Relaxed structures: Fm-3m ScS(100) on Immm V3B4(001)

5 cells of ScS(100) on 8 of V3B4(001), with [031] along [110]; the film is strained by +3.9% and +2.0% in the plane and −0.7% along its normal. The learned potential PET-MAD placed the film on the substrate, for up to three pairs of terminations. DFT then relaxed up to 6 Å on each side of the interface, with the rest of the substrate held and the rest of the film rigid, and the same atoms of each slab alone.

The interface (64 B, 25 S, 25 Sc and 48 V atoms), relaxed in r2SCAN+rVV10:
162
Lattice="5.9343 6.0437 0 -5.9343 6.0437 0 0 0 38.4" pbc="T T F"
V 0.001 1.509 7.219
V -2.966 4.531 7.219
V 0.001 4.531 7.219
V 2.968 4.531 7.219
V -2.966 7.553 7.219
V 0.001 7.553 7.219
V 2.968 7.553 7.219
V 0.001 10.575 7.219
B -1.481 3.016 7.738
B 1.486 3.016 7.738
B -4.449 6.038 7.738
B -1.481 6.038 7.738
B 1.486 6.038 7.738
B 4.453 6.038 7.738
B -1.482 9.06 7.738
B 1.486 9.06 7.738
B -2.967 3.021 8.705
B 0 3.021 8.705
B -2.967 6.042 8.705
B 0 6.042 8.705
B 2.967 6.042 8.705
B -2.967 9.064 8.705
B 0 9.064 8.705
B 0 12.086 8.705
V -1.484 1.51 9.604
V 1.483 1.51 9.604
V -4.451 4.532 9.604
V -1.484 4.532 9.604
V 1.483 4.532 9.604
V 4.45 4.532 9.604
V -1.484 7.554 9.604
V 1.483 7.554 9.604
B -0.001 3.02 10.435
B 2.967 3.02 10.435
B -2.968 6.042 10.435
B -0.001 6.042 10.435
B 2.966 6.042 10.435
B 5.934 6.042 10.435
B -0.001 9.064 10.435
B 2.966 9.064 10.435
B -1.484 3.022 11.368
B 1.484 3.022 11.368
B -4.451 6.044 11.368
B -1.484 6.044 11.368
B 1.484 6.044 11.368
B 4.451 6.044 11.368
B -1.484 9.066 11.368
B 1.484 9.066 11.368
V 0 1.511 12.038
V -2.967 4.533 12.038
V 0 4.533 12.038
V 2.967 4.533 12.038
V -2.967 7.555 12.038
V 0 7.555 12.038
V 2.967 7.555 12.038
V 0 10.576 12.038
V -1.484 3.022 13.677
V 1.484 3.022 13.677
V -4.451 6.044 13.677
V -1.484 6.044 13.677
V 1.484 6.044 13.677
V 4.451 6.044 13.677
V -1.484 9.066 13.677
V 1.484 9.066 13.677
B 0.004 1.505 14.346
B -0.006 4.53 14.337
B 2.974 4.534 14.338
B -2.966 7.551 14.34
B -0.003 7.558 14.339
B 2.966 7.561 14.342
B -2.972 4.532 14.353
B 0.006 10.579 14.352
B -1.482 1.511 15.276
B -4.45 4.536 15.31
B -1.491 4.524 15.282
B 1.483 4.531 15.252
B 4.46 4.542 15.28
B -4.442 7.547 15.28
B -1.485 7.555 15.272
B 1.477 7.562 15.27
V 0.004 3.004 16.108
V -5.923 6.047 16.143
V -2.966 6.035 16.141
V -0.007 6.04 16.106
V 2.966 6.06 16.099
V -2.961 9.067 16.115
V 0.002 9.079 16.128
V 2.958 9.064 16.138
B -1.484 1.512 17.008
B -1.499 4.497 17.027
B 1.481 4.53 16.963
B 4.471 4.567 17.025
B -4.418 7.546 17.026
B -1.486 7.557 17.01
B 1.456 7.563 17.006
B -4.451 4.536 17.08
B 0.05 1.519 17.928
B 0.005 4.43 17.883
B 2.966 4.626 17.854
B 2.91 7.55 17.917
B -0.031 7.585 17.915
B -2.924 7.526 17.964
B -2.961 4.483 18.052
B -0.008 10.632 18.052
V 1.613 3.068 18.501
V -1.415 5.989 18.531
V 1.363 5.998 18.477
V -1.541 9.126 18.538
V -1.469 2.94 18.563
V -4.399 6.067 18.637
V 4.416 6.132 18.562
V 1.426 9.038 18.611
S 3.075 3.783 20.62
S 4.396 7.589 20.637
Sc -2.773 4.228 20.692
S -0.312 5.464 20.666
Sc -0.354 10.873 20.704
Sc -1.962 7.477 20.817
Sc 0.641 2.783 20.921
Sc 2.174 6.441 20.929
S 0.99 8.735 20.902
S -4.236 6.371 20.952
Sc 3.093 3.911 23.255
Sc -0.366 5.243 23.261
Sc 4.358 7.592 23.337
S 0.753 2.775 23.437
S -2.724 3.986 23.361
Sc -4.008 6.356 23.391
S 2.007 6.365 23.437
S -1.597 7.598 23.387
Sc 0.847 8.809 23.354
S -0.456 11.175 23.364
Sc 0.783 2.749 25.97
Sc -2.777 3.958 25.97
S 3.157 3.958 25.97
S -0.403 5.167 25.97
S -3.964 6.376 25.97
Sc 1.97 6.376 25.97
Sc -1.59 7.584 25.97
S 4.344 7.584 25.97
S 0.783 8.793 25.97
Sc -0.403 11.211 25.97
S 0.783 2.746 28.501
S -2.778 3.955 28.501
S 1.97 6.372 28.501
S -1.591 7.581 28.501
S -0.404 11.207 28.501
Sc 3.159 3.957 28.569
Sc -0.401 5.166 28.569
Sc -3.962 6.375 28.569
Sc 4.346 7.584 28.569
Sc 0.786 8.792 28.569
Sc 0.783 2.746 30.953
Sc -2.777 3.955 30.953
Sc 1.97 6.372 30.953
Sc -1.591 7.581 30.953
Sc -0.404 11.207 30.953
S 3.157 3.955 31.225
S -0.403 5.163 31.225
S -3.964 6.372 31.225
S 4.344 7.581 31.225
S 0.784 8.79 31.225

The strained slab of Fm-3m ScS(100) alone (25 S and 25 Sc atoms), relaxed in r2SCAN+rVV10:
50
Lattice="5.9343 6.0437 0 -5.9343 6.0437 0 0 0 24" pbc="T T F"
S 3.186 3.965 6.697
S -0.374 5.173 6.697
S -3.935 6.382 6.697
S 4.373 7.59 6.697
S 0.812 8.799 6.697
Sc 0.812 2.755 7.007
Sc -2.749 3.964 7.007
Sc 1.998 6.382 7.007
Sc -1.562 7.59 7.007
Sc -0.374 11.217 7.006
Sc 3.185 3.966 9.347
Sc -0.375 5.175 9.347
Sc -3.933 6.383 9.346
Sc 4.374 7.594 9.346
Sc 0.813 8.8 9.346
S 0.813 2.757 9.462
S -2.748 3.966 9.462
S 2 6.384 9.462
S -1.561 7.593 9.462
S -0.374 11.219 9.462
Sc 0.813 2.761 12.003
Sc -2.747 3.97 12.003
S 3.187 3.97 12.003
S -0.374 5.178 12.003
S -3.934 6.387 12.003
Sc 2 6.387 12.003
Sc -1.561 7.596 12.003
S 4.374 7.596 12.003
S 0.813 8.805 12.003
Sc -0.374 11.222 12.003
S 0.812 2.757 14.534
S -2.748 3.966 14.534
S 1.999 6.384 14.534
S -1.561 7.592 14.534
S -0.374 11.219 14.534
Sc 3.189 3.969 14.603
Sc -0.371 5.178 14.603
Sc -3.932 6.386 14.603
Sc 4.376 7.595 14.603
Sc 0.815 8.804 14.603
Sc 0.813 2.757 16.986
Sc -2.748 3.966 16.986
Sc 2 6.384 16.986
Sc -1.561 7.592 16.986
Sc -0.374 11.219 16.986
S 3.187 3.966 17.258
S -0.373 5.175 17.258
S -3.934 6.384 17.258
S 4.374 7.592 17.258
S 0.813 8.801 17.258
